Relaxed surfaces of VMg4O5 (C2/m)

Miller indices refer to the conventional cell with roughly a = 9.9 Å, b = 3.0 Å, c = 7.3 Å, beta = 119.5°. A slab's termination, or an adsorbate's site, needn't be the most stable one. Unless it was free, the lattice is the bulk crystal's, which may come from another functional.

A (31-2) slab (16 Mg, 20 O and 4 V atoms), relaxed in RPBE:
40
Lattice="6.8394 0 0 -0.0232 6.8034 0 0 0 21.0937" pbc="T T F"
O 1.359 4.116 7.205
O 2.757 1.343 7.317
O 5.435 2.714 7.326
Mg 3.404 3.386 7.349
O 4.074 5.42 7.301
Mg 2.013 6.13 7.336
O 6.797 6.761 7.344
Mg 4.804 0.652 7.368
V 0.696 2.111 7.426
Mg 6.113 4.741 7.359
V 1.321 3.993 9.415
O 4.764 0.624 9.487
Mg 2.723 1.314 9.454
O 0.64 1.927 9.524
Mg 5.439 2.665 9.475
O 3.402 3.351 9.472
O 6.097 4.706 9.484
Mg 4.046 5.396 9.465
O 2.021 6.088 9.46
Mg 6.801 6.721 9.475
Mg 4.758 0.6 11.618
O 2.718 1.338 11.57
Mg 0.634 1.951 11.64
O 5.432 2.641 11.607
Mg 3.372 3.347 11.618
O 1.314 3.98 11.634
Mg 6.128 4.672 11.628
O 4.077 5.362 11.61
O 6.772 6.717 11.622
V 2.013 6.075 11.678
V 2.662 1.154 13.668
Mg 5.393 2.613 13.726
Mg 4.06 5.327 13.734
Mg 6.77 6.682 13.744
O 4.762 0.551 13.768
O 0.6 1.922 13.777
O 3.377 3.307 13.75
Mg 1.322 3.938 13.758
O 6.1 4.648 13.793
O 1.975 5.952 13.889

A (31-2) slab with CO added as an adsorbate (1 C, 16 Mg, 21 O and 4 V atoms), relaxed in RPBE with the first 20 atoms held:
42
Lattice="-0.0232 6.8034 0 -6.8394 0 0 0 0 21.0937" pbc="T T F"
O -5.48 4.116 5.955
Mg -2.035 0.652 6.118
O -4.082 1.343 6.067
O -1.404 2.714 6.076
Mg -3.435 3.386 6.099
Mg -0.726 4.741 6.109
O -2.766 5.42 6.051
Mg -4.827 6.13 6.086
O -0.042 6.761 6.094
V -6.144 2.111 6.176
O -2.075 0.624 8.237
Mg -4.116 1.314 8.204
Mg -1.4 2.665 8.225
O -3.438 3.351 8.222
V -5.518 3.993 8.165
O -0.742 4.706 8.234
Mg -2.793 5.396 8.215
O -4.819 6.088 8.21
Mg -0.038 6.721 8.225
O -6.2 1.927 8.274
Mg -2.091 0.612 10.372
O -4.131 1.308 10.381
Mg -6.191 1.95 10.389
O -1.407 2.65 10.351
Mg -3.466 3.333 10.376
O -5.521 3.985 10.367
Mg -0.718 4.678 10.375
O -2.769 5.369 10.355
V -4.829 6.061 10.399
O -0.059 6.719 10.363
O -2.071 0.579 12.479
O -6.223 1.943 12.487
Mg -1.434 2.633 12.476
O -3.457 3.331 12.484
Mg -5.519 3.956 12.498
O -0.734 4.666 12.529
Mg -2.777 5.352 12.485
O -4.862 5.962 12.519
Mg -0.057 6.7 12.488
V -4.151 1.231 12.665
C -4.169 1.175 14.644
O -4.188 1.121 15.814

A (31-2) slab with CO added as an adsorbate (1 C, 16 Mg, 21 O and 4 V atoms), relaxed in RPBE with the first 20 atoms held:
42
Lattice="-0.0232 6.8034 0 -6.8394 0 0 0 0 21.0937" pbc="T T F"
O -5.48 4.116 5.955
Mg -2.035 0.652 6.118
O -4.082 1.343 6.067
O -1.404 2.714 6.076
Mg -3.435 3.386 6.099
Mg -0.726 4.741 6.109
O -2.766 5.42 6.051
Mg -4.827 6.13 6.086
O -0.042 6.761 6.094
V -6.144 2.111 6.176
O -2.075 0.624 8.237
Mg -4.116 1.314 8.204
Mg -1.4 2.665 8.225
O -3.438 3.351 8.222
V -5.518 3.993 8.165
O -0.742 4.706 8.234
Mg -2.793 5.396 8.215
O -4.819 6.088 8.21
Mg -0.038 6.721 8.225
O -6.2 1.927 8.274
O -1.407 2.646 10.343
Mg -2.087 0.608 10.372
O -4.136 1.318 10.398
Mg -6.196 1.95 10.387
Mg -3.463 3.342 10.371
O -5.52 3.98 10.373
Mg -0.711 4.674 10.375
O -2.764 5.371 10.353
V -4.831 6.049 10.402
O -0.064 6.713 10.36
O -2.086 0.575 12.493
O -6.244 1.923 12.471
Mg -1.426 2.632 12.463
O -3.435 3.332 12.461
Mg -5.506 3.939 12.533
O -0.726 4.663 12.531
Mg -2.771 5.342 12.486
Mg -0.062 6.691 12.48
V -4.149 1.215 12.592
O -4.856 5.977 12.552
C -4.461 1.904 14.775
O -3.978 0.847 14.986

A (31-2) slab with H2O added as an adsorbate (2 H, 16 Mg, 21 O and 4 V atoms), relaxed in RPBE with the first 20 atoms held:
43
Lattice="-0.0232 6.8034 0 -6.8394 0 0 0 0 21.0937" pbc="T T F"
O -5.48 4.116 5.955
Mg -2.035 0.652 6.118
O -4.082 1.343 6.067
O -1.404 2.714 6.076
Mg -3.435 3.386 6.099
Mg -0.726 4.741 6.109
O -2.766 5.42 6.051
Mg -4.827 6.13 6.086
O -0.042 6.761 6.094
V -6.144 2.111 6.176
O -2.075 0.624 8.237
Mg -4.116 1.314 8.204
Mg -1.4 2.665 8.225
O -3.438 3.351 8.222
V -5.518 3.993 8.165
O -0.742 4.706 8.234
Mg -2.793 5.396 8.215
O -4.819 6.088 8.21
Mg -0.038 6.721 8.225
O -6.2 1.927 8.274
O -4.117 1.344 10.317
Mg -2.08 0.602 10.358
Mg -6.2 1.959 10.39
O -1.411 2.643 10.354
Mg -3.476 3.349 10.377
O -5.519 3.982 10.402
Mg -0.701 4.667 10.377
O -2.766 5.357 10.357
V -4.828 6.072 10.429
O -0.069 6.712 10.362
V -4.187 1.128 12.405
O -2.082 0.545 12.504
O -6.25 1.898 12.495
Mg -1.433 2.598 12.466
O -3.425 3.297 12.546
O -0.749 4.654 12.535
Mg -2.763 5.336 12.457
Mg -0.075 6.685 12.478
Mg -5.574 3.938 12.621
O -4.86 5.963 12.634
H -4.09 3.456 14.278
O -4.916 3.666 14.799
H -4.74 4.526 15.215
